Relaxed point defects in HgCd3Te4 (I-42m)

Each is one defect in a periodic cell, named by the atoms that it adds and removes. Nearby atoms may have rearranged, and its site needn't be the most stable one. Unless it was free, the lattice is the bulk crystal's, which may come from another functional.

One Hg vacancy (Cd24Hg7Te32), relaxed in r2SCAN+rVV10:
63
Lattice="-13.0366 0 0 0 -13.0366 0 19.5549 19.5549 13.0415" pbc="T T T"
Hg -6.518 -6.518 0
Hg 0 -6.518 0
Hg -6.518 0 0
Cd -3.173 -9.863 0.079
Cd -9.863 -3.173 0.079
Te 1.452 -1.452 1.447
Te -1.452 1.452 1.447
Te -4.868 -8.169 1.625
Te 1.627 -8.176 1.631
Te -8.169 -4.868 1.625
Te -1.627 -4.861 1.631
Te -4.861 -1.627 1.631
Te -8.176 1.627 1.631
Cd 0.096 -3.175 3.165
Cd 3.175 -0.096 3.165
Cd -3.175 0.096 3.165
Cd -0.096 3.175 3.165
Cd -3.248 -6.509 3.252
Cd 3.248 -6.527 3.252
Cd -6.509 -3.248 3.252
Cd -6.527 3.248 3.252
Te -1.625 -1.625 4.845
Te 1.625 1.625 4.845
Te -4.893 -4.893 4.895
Te 1.616 -4.873 4.872
Te 4.873 -1.616 4.872
Te -4.873 1.616 4.872
Te -1.616 4.873 4.872
Te 4.893 4.893 4.895
Hg -3.235 -3.235 6.512
Cd 0 0 6.483
Cd 6.518 0 6.521
Hg 3.235 3.235 6.512
Hg 9.753 3.284 6.53
Cd 0 6.518 6.521
Hg 3.284 9.753 6.53
Cd 6.518 6.518 6.558
Te 11.411 1.625 8.147
Te 1.625 11.411 8.147
Te 4.902 1.646 8.169
Te 1.646 4.902 8.169
Te 8.144 4.893 8.197
Te 4.893 8.144 8.197
Te 11.391 8.134 8.169
Te 8.134 11.391 8.169
Cd 13.027 3.27 9.789
Cd 13.046 9.766 9.789
Cd 3.27 13.027 9.789
Cd 9.766 13.046 9.789
Cd 6.422 3.343 9.877
Cd 3.343 6.422 9.877
Cd 9.694 6.615 9.877
Cd 6.615 9.694 9.877
Te 11.379 4.891 11.411
Te 14.694 8.146 11.411
Te 4.891 11.379 11.411
Te 11.386 11.386 11.417
Te 8.146 14.694 11.411
Te 14.687 14.687 11.417
Te 5.066 5.066 11.595
Te 7.97 7.97 11.595
Cd 9.691 9.691 12.963
Cd 16.382 16.382 12.963

One interstitial Ag atom (AgCd18Hg6Te24), relaxed in r2SCAN+rVV10 with the lattice free:
49
Lattice="6.5564 6.5564 0.0013 6.5371 -6.5371 0 -9.8077 9.8036 -19.6119" pbc="T T T"
Hg -3.267 16.339 -19.606
Hg -3.274 9.794 -19.547
Te 1.531 11.535 -18.066
Te -1.533 14.6 -18.066
Te -1.626 8.135 -17.98
Te -4.934 11.443 -17.98
Ag -3.267 3.264 -16.45
Cd -3.32 6.543 -16.367
Cd -6.525 9.748 -16.367
Cd -0.038 9.832 -16.37
Cd -3.237 13.031 -16.37
Te 1.622 8.154 -14.755
Te -1.614 4.917 -14.741
Te -4.917 8.152 -14.697
Te -1.638 11.431 -14.695
Cd 3.26 3.254 -13.064
Cd 3.279 9.81 -13.13
Hg 0.011 6.542 -12.957
Hg 6.538 6.532 -13.032
Te 4.882 8.192 -11.456
Te 1.66 11.413 -11.456
Te 1.667 4.852 -11.375
Te -1.68 8.199 -11.375
Cd 3.24 -0.029 -9.801
Cd -0.023 3.234 -9.801
Cd 6.546 3.278 -9.799
Cd 3.284 6.54 -9.799
Te 1.587 1.582 -8.174
Te -1.642 4.89 -8.18
Te 4.942 4.936 -8.171
Te 1.628 8.16 -8.179
Hg 3.264 3.259 -6.65
Hg 3.271 9.803 -6.564
Cd -0.007 6.525 -6.546
Cd 6.544 6.538 -6.484
Te 4.879 1.642 -4.955
Te 1.648 4.874 -4.955
Te 8.184 4.893 -4.887
Te 4.899 8.179 -4.887
Cd 3.256 0.021 -3.317
Cd 0.027 3.251 -3.317
Cd 6.5 3.263 -3.316
Cd 3.269 6.495 -3.316
Te 4.961 -1.581 -1.722
Te 8.106 1.564 -1.718
Te 1.621 1.615 -1.643
Te 4.905 4.899 -1.644
Cd 9.814 3.271 -0.341
Cd 3.263 3.258 -0.049

One interstitial He atom (Cd24HeHg8Te32), relaxed in r2SCAN+rVV10 with the lattice free:
65
Lattice="-13.0442 0.0008 0.0007 0.0008 -13.0442 -0.0007 -13.0441 -13.0426 13.0452" pbc="T T T"
Hg -6.509 -6.536 0.001
Te -8.15 -11.416 1.628
Te -1.627 -11.419 1.625
Te -4.877 -8.169 1.631
Te -11.39 -8.144 1.61
Te -8.149 -4.896 1.626
Te -1.629 -4.896 1.628
Te -4.902 -1.656 1.61
Te -11.404 -1.642 1.628
Cd -3.28 -13.081 3.227
Cd -13.009 -9.764 3.228
Cd -9.774 -13.053 3.255
Cd -6.509 -9.8 3.259
Cd -16.29 -6.535 3.26
Cd -9.769 -6.527 3.259
Cd -13.036 -3.271 3.256
Cd -6.519 -3.277 3.259
Te -14.66 -14.681 4.878
Te -8.138 -14.679 4.88
Te -17.925 -11.422 4.886
He -14.667 -11.422 4.887
Te -11.408 -11.429 4.878
Te -14.667 -8.164 4.886
Te -8.141 -8.162 4.879
Te -11.411 -4.907 4.881
Te -4.884 -4.905 4.879
Hg -16.294 -16.307 6.51
Hg -9.77 -16.319 6.504
Cd -13.011 -13.078 6.545
Cd -6.51 -13.048 6.511
Hg -9.782 -9.795 6.51
Cd -13.042 -6.535 6.512
Cd -6.53 -6.516 6.503
Hg -16.356 -9.733 6.571
Te -14.663 -17.947 8.146
Te -17.93 -14.677 8.149
Te -21.186 -11.425 8.147
Te -14.67 -11.419 8.144
Te -11.412 -8.159 8.149
Te -17.969 -21.164 8.187
Te -21.188 -17.944 8.154
Te -11.393 -14.696 8.166
Cd -16.286 -19.559 9.791
Cd -9.778 -19.579 9.773
Cd -19.554 -16.31 9.774
Cd -13.041 -16.32 9.781
Cd -22.813 -13.047 9.782
Cd -16.29 -13.05 9.772
Cd -19.574 -9.803 9.792
Cd -13.039 -9.799 9.772
Te -21.195 -21.204 11.408
Te -14.669 -21.212 11.401
Te -24.443 -17.939 11.402
Te -17.928 -17.937 11.408
Te -21.193 -14.689 11.402
Te -14.67 -14.687 11.402
Te -17.921 -11.419 11.401
Te -11.402 -11.419 11.402
Cd -22.819 -22.838 13.034
Cd -16.295 -22.837 13.038
Hg -13.048 -19.562 13.027
Cd -22.823 -16.31 13.041
Cd -16.295 -16.313 13.034
Hg -19.571 -13.04 13.028
Hg -13.041 -13.048 13.039

One interstitial Al atom (AlCd24Hg8Te32), relaxed in r2SCAN+rVV10 with the lattice free:
65
Lattice="13.0939 0.0064 0.0067 0.0068 -0.0068 13.0881 -13.0936 -13.1071 13.0881" pbc="T T T"
Te -1.577 -1.611 4.888
Te 4.877 -1.624 4.9
Al 8.425 -1.851 5.122
Hg 3.242 -3.276 6.546
Hg -3.031 -3.495 6.735
Te -4.914 -8.159 8.184
Te 1.666 -8.192 8.192
Te 4.91 -4.906 8.173
Te 1.633 -1.612 8.184
Te 8.192 -1.618 8.202
Te -1.457 -5.069 8.328
Cd -6.53 -9.809 9.81
Cd 3.296 -6.548 9.813
Cd 6.54 -3.292 9.81
Cd -3.286 -6.603 9.872
Cd 0.077 -3.241 9.872
Te -11.429 -11.449 11.437
Te -8.178 -8.198 11.437
Te 8.199 -4.895 11.438
Te 4.915 -1.643 11.426
Te 11.469 -1.625 11.438
Te -1.611 -8.21 11.467
Te 1.684 -4.915 11.467
Hg -6.526 -6.566 13.049
Cd -9.798 -9.828 13.087
Cd -3.257 -9.831 13.09
Hg 0.022 -6.548 13.085
Cd 3.304 -3.269 13.09
Cd 9.837 -3.262 13.059
Te -8.167 -11.46 14.721
Te -1.595 -11.445 14.707
Te -4.888 -8.187 14.709
Te 1.66 -8.187 14.721
Te -1.631 -4.895 14.699
Te 4.919 -4.931 14.707
Te 1.661 -1.638 14.709
Te 8.192 -1.617 14.669
Cd -9.825 -13.087 16.333
Cd -3.261 -13.031 16.292
Cd -6.539 -9.801 16.333
Cd -3.237 -6.558 16.314
Cd 0.032 -3.289 16.314
Cd 6.505 -3.265 16.292
Cd 0.024 -9.81 16.351
Cd 3.284 -6.55 16.351
Te 1.646 -11.454 17.98
Te -4.895 -11.41 17.989
Te -1.61 -8.167 17.966
Te 4.928 -8.172 17.98
Te -4.908 -4.956 17.976
Te 1.641 -4.916 17.966
Cd 0.036 -13.058 19.645
Cd -6.591 -13.035 19.619
Hg -9.796 -9.83 19.61
Hg -3.244 -9.775 19.634
Cd 0.086 -6.612 19.583
Cd 6.532 -6.562 19.645
Te -8.173 -11.454 21.288
Te -1.613 -11.443 21.261
Cd -9.81 -13.103 22.898
Cd -3.227 -13.073 22.898
Cd 0.028 -9.829 22.901
Te -4.876 -11.448 24.514
Hg -13.054 -13.108 26.137
Hg -6.553 -13.074 26.109

One interstitial C atom (CCd24Hg8Te32, net moment 2 μB), relaxed in r2SCAN+rVV10 with the lattice free:
65
Lattice="-13.0104 -0.0556 0.0023 -0.0558 -13.0106 0.0042 -13.0688 -13.0701 13.1842" pbc="T T T"
Hg -6.557 -6.541 0.01
Te -1.655 -11.327 1.563
Te -1.709 -4.923 1.569
Te -4.942 -1.689 1.57
Te -11.343 -1.638 1.563
Te -8.195 -11.389 1.67
Te -11.409 -8.175 1.667
Te -4.942 -8.168 1.669
Te -8.186 -4.925 1.665
Cd -3.126 -13.202 3.051
Cd -13.218 -3.112 3.052
Cd -6.624 -16.253 3.264
Cd -9.8 -13.078 3.271
Cd -13.094 -9.783 3.268
Cd -6.511 -9.837 3.335
Cd -3.257 -6.552 3.264
Cd -9.857 -6.491 3.332
C -14.693 -14.678 3.894
Te -4.817 -11.57 4.808
Te -11.587 -4.799 4.808
Te -11.455 -11.437 4.893
Te -8.19 -8.171 4.905
Te -4.96 -4.944 4.879
Te -8.217 -14.676 4.961
Te -14.692 -8.203 4.961
Te -14.742 -14.725 5.913
Hg -9.946 -16.344 6.502
Cd -6.517 -13.038 6.523
Hg -16.365 -9.929 6.502
Hg -9.825 -9.804 6.542
Cd -13.055 -6.5 6.522
Cd -6.578 -6.558 6.561
Hg -16.692 -16.668 6.904
Cd -12.839 -12.821 6.872
Te -8.261 -17.923 8.179
Te -8.158 -11.418 8.174
Te -17.942 -8.242 8.177
Te -11.436 -8.139 8.177
Te -14.718 -18.051 8.35
Te -11.365 -14.698 8.344
Te -14.716 -11.347 8.344
Te -18.07 -14.696 8.355
Cd -9.84 -19.57 9.84
Cd -19.586 -9.826 9.836
Cd -13.097 -22.71 9.899
Cd -16.393 -19.698 9.905
Cd -19.716 -16.378 9.908
Cd -13.112 -16.295 9.902
Cd -22.725 -13.081 9.895
Cd -16.304 -13.098 9.907
Te -21.248 -21.234 11.518
Te -18.033 -18.017 11.476
Te -11.464 -17.956 11.498
Te -17.971 -11.447 11.496
Te -11.389 -11.373 11.462
Te -14.745 -21.207 11.587
Te -21.222 -14.725 11.587
Te -14.708 -14.696 11.574
Hg -26.068 -26.054 13.126
Cd -16.406 -16.387 13.101
Hg -19.643 -26.051 13.182
Cd -22.867 -22.849 13.177
Cd -16.425 -22.834 13.154
Hg -26.072 -19.627 13.179
Cd -22.849 -16.407 13.151

One interstitial P atom (Cd24Hg8PTe32), relaxed in r2SCAN+rVV10 with the lattice free:
65
Lattice="-12.9986 0.0155 0.0166 0.0156 -12.9986 -0.0166 -12.9985 -12.9675 13.2994" pbc="T T T"
Cd -9.675 -9.765 0.004
Cd -3.225 -3.315 0.004
Te -4.885 -8.104 1.522
Te -1.565 -11.425 1.575
Te -11.252 -8.045 1.568
Te -4.945 -1.737 1.568
Te -8.142 -11.4 1.7
Te -8.131 -4.859 1.67
Te -14.588 -4.832 1.717
Te -11.348 -1.642 1.687
Cd -3.174 -13.209 3.069
Cd -12.779 -9.8 3.086
Cd -6.554 -9.615 3.182
Cd -3.375 -6.435 3.182
Cd -12.936 -16.218 3.373
Cd -9.754 -13.037 3.373
Cd -9.72 -6.479 3.354
Cd -6.51 -3.27 3.354
Te -4.861 -11.453 4.589
Te -14.535 -8.113 4.606
Te -14.612 -14.582 4.972
Te -8.047 -14.589 5.001
Te -11.391 -11.361 4.972
Te -8.097 -8.123 4.995
Te -17.866 -4.877 5.011
Te -11.399 -4.927 5.017
P -15.541 -10.432 5.279
Cd -6.536 -19.436 6.626
Hg -16.203 -16.228 6.643
Hg -9.818 -16.154 6.624
Cd -19.368 -12.907 6.616
Cd -13.266 -12.706 6.633
Hg -9.745 -9.769 6.643
Cd -13.066 -6.604 6.616
Hg -16.456 -9.517 7.322
Te -11.485 -14.487 8.171
Te -14.589 -17.908 8.268
Te -8.161 -17.812 8.269
Te -17.822 -14.577 8.296
Te -21.063 -11.368 8.284
Te -11.396 -8.15 8.296
Te -18.073 -20.883 8.628
Te -14.591 -11.381 8.717
Cd -9.772 -19.469 9.895
Cd -19.502 -16.185 9.912
Cd -12.924 -16.226 9.853
Cd -9.747 -13.048 9.853
Cd -19.572 -22.817 10.097
Cd -12.837 -22.718 10.128
Cd -16.139 -19.384 10.097
Cd -16.253 -13.12 10.145
Te -21.171 -21.073 11.607
Te -17.883 -17.785 11.607
Te -11.345 -17.825 11.574
Te -21.146 -14.612 11.59
Te -14.563 -21.091 11.675
Te -14.551 -14.744 11.654
Te -24.228 -11.406 11.671
Te -17.88 -11.395 11.691
Hg -19.555 -19.4 13.218
Hg -12.954 -13.019 13.227
Cd -16.205 -22.751 13.269
Hg -25.978 -19.37 13.3
Cd -22.743 -16.212 13.294
Hg -19.586 -12.978 13.3

One interstitial O atom (Cd24Hg8OTe32), relaxed in r2SCAN+rVV10 with the lattice free:
65
Lattice="-13.0297 -0.0144 -0.0309 -0.0144 -13.0643 -0.0341 -13.0132 -13.0445 13.0156" pbc="T T T"
Hg -13.039 -13.079 -0.049
Cd -9.776 -9.804 -0.041
Cd -3.226 -9.801 0.017
Cd -9.766 -3.228 0.011
Te -1.687 -5.061 1.439
Te -4.964 -1.648 1.54
Te -11.447 -14.723 1.613
Te -8.203 -11.467 1.601
Te -14.646 -11.447 1.626
Te -11.397 -8.175 1.593
Te -4.904 -8.181 1.606
Te -8.143 -4.896 1.609
Cd -13.028 -3.55 3.006
Cd -3.431 -13.018 3.121
Cd -6.559 -9.826 3.197
Cd -9.793 -6.518 3.229
Cd -3.311 -6.518 3.239
Cd -6.509 -3.29 3.249
Cd -9.874 -13.071 3.28
Cd -13.012 -9.809 3.252
Te -14.843 -14.953 4.423
Te -11.414 -17.94 4.834
Te -17.808 -17.846 4.829
Te -8.131 -14.668 4.828
O -13.314 -13.886 4.835
Te -14.644 -8.122 4.826
Te -8.038 -8.051 4.823
Te -4.904 -11.394 4.868
Te -11.247 -11.242 4.893
Cd -19.463 -19.492 6.395
Hg -16.274 -9.739 6.448
Hg -9.789 -16.243 6.465
Cd -6.524 -13.041 6.488
Hg -9.601 -9.627 6.523
Cd -13.004 -6.531 6.489
Hg -16.123 -16.194 6.597
Cd -12.815 -12.827 6.606
Te -17.931 -21.192 8.058
Te -11.393 -21.2 8.114
Te -14.607 -17.972 8.15
Te -8.152 -17.943 8.061
Te -17.928 -14.668 8.124
Te -21.138 -11.414 8.122
Te -14.702 -11.435 8.098
Te -11.395 -14.676 8.168
Cd -19.523 -22.843 9.707
Cd -22.783 -19.578 9.695
Cd -16.307 -19.596 9.721
Cd -19.571 -16.356 9.693
Cd -22.795 -13.046 9.734
Cd -13.017 -9.841 9.7
Cd -13.007 -16.326 9.795
Cd -16.307 -13.054 9.778
Te -24.429 -24.477 11.332
Te -14.667 -21.278 11.288
Te -21.17 -21.222 11.33
Te -17.924 -17.949 11.333
Te -21.171 -14.698 11.328
Te -17.892 -24.438 11.365
Te -24.362 -17.938 11.359
Te -14.648 -14.671 11.383
Hg -12.959 -19.696 12.855
Hg -19.592 -13.007 12.938
Hg -19.543 -19.592 12.976
Cd -16.296 -16.313 12.975

One interstitial Cl atom (Cd24ClHg8Te32), relaxed in r2SCAN+rVV10 with the lattice free:
65
Lattice="-13.0719 -0.01 -0.0108 -0.01 -13.0719 -0.0108 -13.0711 -13.0711 13.0556" pbc="T T T"
Cd -3.331 -3.335 0.06
Te -11.435 -14.682 1.59
Te -4.908 -14.514 1.604
Te -14.678 -11.439 1.59
Te -8.226 -11.426 1.609
Te -4.925 -8.296 1.586
Te -11.423 -8.229 1.609
Te -14.51 -4.912 1.604
Te -8.292 -4.929 1.586
Cl -4.849 -4.853 1.663
Cd -9.807 -13.085 3.248
Cd -13.082 -9.811 3.248
Cd -6.55 -9.85 3.243
Cd -9.846 -6.554 3.243
Cd -3.329 -6.453 3.185
Cd -6.449 -3.333 3.185
Cd -13.01 -16.325 3.253
Cd -16.322 -13.014 3.253
Te -8.147 -14.741 4.819
Te -14.737 -8.151 4.819
Te -11.438 -17.988 4.899
Te -14.723 -14.727 4.859
Te -11.452 -11.456 4.87
Te -17.984 -11.442 4.899
Te -8.154 -8.158 4.869
Te -17.99 -17.994 5.055
Hg -9.79 -16.315 6.483
Cd -13.094 -13.098 6.486
Cd -6.564 -13.099 6.479
Hg -16.311 -9.794 6.483
Hg -9.795 -9.799 6.471
Cd -13.095 -6.567 6.479
Cd -19.64 -19.644 6.576
Hg -16.336 -16.339 6.578
Te -14.668 -17.995 8.147
Te -17.991 -14.671 8.147
Te -11.448 -14.705 8.13
Te -14.702 -11.452 8.13
Te -8.192 -11.467 8.116
Te -11.463 -8.196 8.116
Te -8.215 -17.97 8.152
Te -17.966 -8.219 8.152
Cd -16.336 -19.631 9.731
Cd -9.842 -19.637 9.73
Cd -19.628 -16.339 9.731
Cd -19.633 -9.846 9.73
Cd -13.078 -16.328 9.773
Cd -16.324 -13.082 9.773
Cd -9.805 -13.095 9.773
Cd -13.091 -9.809 9.773
Te -21.3 -21.303 11.335
Te -18.001 -18.005 11.275
Te -14.701 -21.239 11.405
Te -11.42 -17.968 11.354
Te -14.756 -14.759 11.413
Te -21.235 -14.705 11.405
Te -11.462 -11.466 11.383
Te -17.964 -11.424 11.354
Hg -19.632 -26.063 13.007
Cd -22.915 -22.919 12.988
Cd -16.336 -22.913 13.013
Hg -19.66 -19.664 12.984
Hg -26.06 -19.635 13.007
Cd -22.909 -16.34 13.013
Hg -13.112 -13.116 13.005

One interstitial N atom (Cd24Hg8NTe32, net moment 1 μB), relaxed in r2SCAN+rVV10 with the lattice free:
65
Lattice="12.9478 0.0169 0.0316 0.0314 -0.0367 13.0372 -12.9336 -13.2275 13.0429" pbc="T T T"
Te 1.624 -1.655 1.649
Te 7.552 -0.854 2.063
Cd 3.402 -0.085 3.218
Te 5.005 -1.854 4.743
Te 11.305 -1.652 4.849
Te 1.609 -4.932 4.924
Cd 0.037 -0.071 6.444
Cd 6.482 -0.099 6.382
Hg 3.272 -3.181 6.482
Hg 9.723 -3.258 6.575
Te 4.804 -4.952 8.146
Te -4.875 -8.217 8.188
Te -1.594 -4.957 8.152
Te 1.561 -1.696 8.185
Te 8.067 -1.646 8.164
Cd 3.253 -0.057 9.741
Cd -3.199 -6.598 9.782
Cd 3.218 -6.607 9.778
Cd 6.472 -3.364 9.751
Cd 9.79 -0.08 9.765
Cd -0.071 -3.318 9.87
Te -1.578 -8.251 11.391
Te 4.788 -8.343 11.362
Te 8.061 -4.998 11.41
Te 1.662 -4.921 11.422
Te 4.904 -1.666 11.391
Te 11.156 -1.768 11.573
Hg -6.497 -6.748 12.92
Hg 0.028 -0.157 12.949
Hg 0.033 -6.582 13.015
Cd -3.194 -9.857 13.065
Cd 3.168 -9.916 13.068
Cd 3.302 -3.294 13.075
Cd 9.484 -3.42 13.266
Te -8.091 -11.546 14.593
Te -1.513 -11.52 14.605
Te 4.824 -5.101 14.618
Te -4.854 -8.277 14.676
Te 1.605 -8.25 14.688
Te -1.617 -5.022 14.69
N 8.075 -2.806 14.807
Cd 6.709 -3.825 16.222
Cd 0.118 -9.991 16.323
Cd -6.484 -9.949 16.272
Cd -3.124 -6.752 16.325
Cd 3.218 -6.645 16.346
Cd 0.039 -3.388 16.271
Cd -3.052 -12.978 16.391
Te -11.226 -11.695 17.878
Te 4.851 -8.297 17.948
Te -4.839 -11.491 17.996
Te -1.52 -8.378 17.963
Te -4.704 -5.176 18.054
Hg 3.233 -9.963 19.58
Cd 6.438 -6.677 19.611
Cd 0.044 -6.65 19.555
Hg -3.195 -9.898 19.672
Te -8.068 -11.692 21.103
Te -1.551 -11.646 21.18
Te 1.631 -8.31 21.208
Cd -6.511 -9.975 22.685
Cd 0.034 -9.99 22.823
Te -4.685 -11.431 24.264
Te -11.307 -11.658 24.421
Hg -6.345 -13.052 25.73

One interstitial Co atom (Cd24CoHg8Te32, net moment 2 μB), relaxed in r2SCAN+rVV10 with the lattice free:
65
Lattice="-13.0758 -0.0141 -0.0177 -0.0142 -13.0758 -0.0178 -13.0723 -13.0722 13.0497" pbc="T T T"
Cd -9.801 -9.804 0.017
Hg -6.547 -6.551 0.029
Hg -0.022 -6.58 0
Cd -3.277 -3.28 0.002
Hg -6.577 -0.025 0
Te -8.183 -11.453 1.638
Te -11.449 -8.187 1.638
Te -4.887 -8.222 1.618
Te -8.218 -4.891 1.618
Te -1.65 -4.927 1.63
Te -4.923 -1.654 1.63
Te -11.372 -14.804 1.723
Te -14.8 -11.376 1.723
Co -13.634 -13.637 2.36
Cd -9.758 -13.083 3.312
Cd -3.467 -13.022 3.281
Cd -13.079 -9.762 3.312
Cd -6.543 -9.817 3.259
Cd -3.276 -6.577 3.252
Cd -9.813 -6.546 3.259
Cd -13.018 -3.471 3.281
Cd -6.573 -3.28 3.252
Te -14.646 -14.649 4.728
Te -4.934 -4.937 4.839
Te -8.145 -14.719 4.923
Te -11.452 -11.456 4.866
Te -8.151 -8.155 4.875
Te -14.715 -8.148 4.923
Te -11.423 -18.044 4.958
Te -18.04 -11.426 4.958
Hg -16.378 -16.381 6.416
Cd -19.624 -19.627 6.499
Cd -13.073 -13.076 6.507
Hg -9.795 -9.799 6.493
Cd -13.094 -19.646 6.575
Hg -9.785 -16.346 6.561
Cd -19.642 -13.098 6.575
Hg -16.343 -9.789 6.561
Te -14.729 -17.967 8.131
Te -17.963 -14.733 8.131
Te -11.442 -21.27 8.168
Te -18.01 -21.235 8.167
Te -21.231 -18.013 8.167
Te -11.47 -14.708 8.153
Te -14.704 -11.473 8.153
Te -21.266 -11.445 8.168
Cd -19.644 -22.887 9.77
Cd -22.883 -19.647 9.77
Cd -16.36 -19.593 9.769
Cd -19.589 -16.363 9.769
Cd -13.105 -16.348 9.762
Cd -16.344 -13.109 9.762
Cd -9.825 -13.087 9.77
Cd -13.083 -9.829 9.77
Te -24.495 -24.499 11.391
Te -21.253 -21.257 11.423
Te -14.721 -21.259 11.375
Te -17.981 -17.985 11.432
Te -11.49 -18.007 11.38
Te -21.256 -14.724 11.375
Te -14.721 -14.725 11.419
Te -18.003 -11.494 11.38
Cd -16.405 -22.895 12.921
Cd -22.892 -16.409 12.921
Hg -13.033 -13.036 12.946
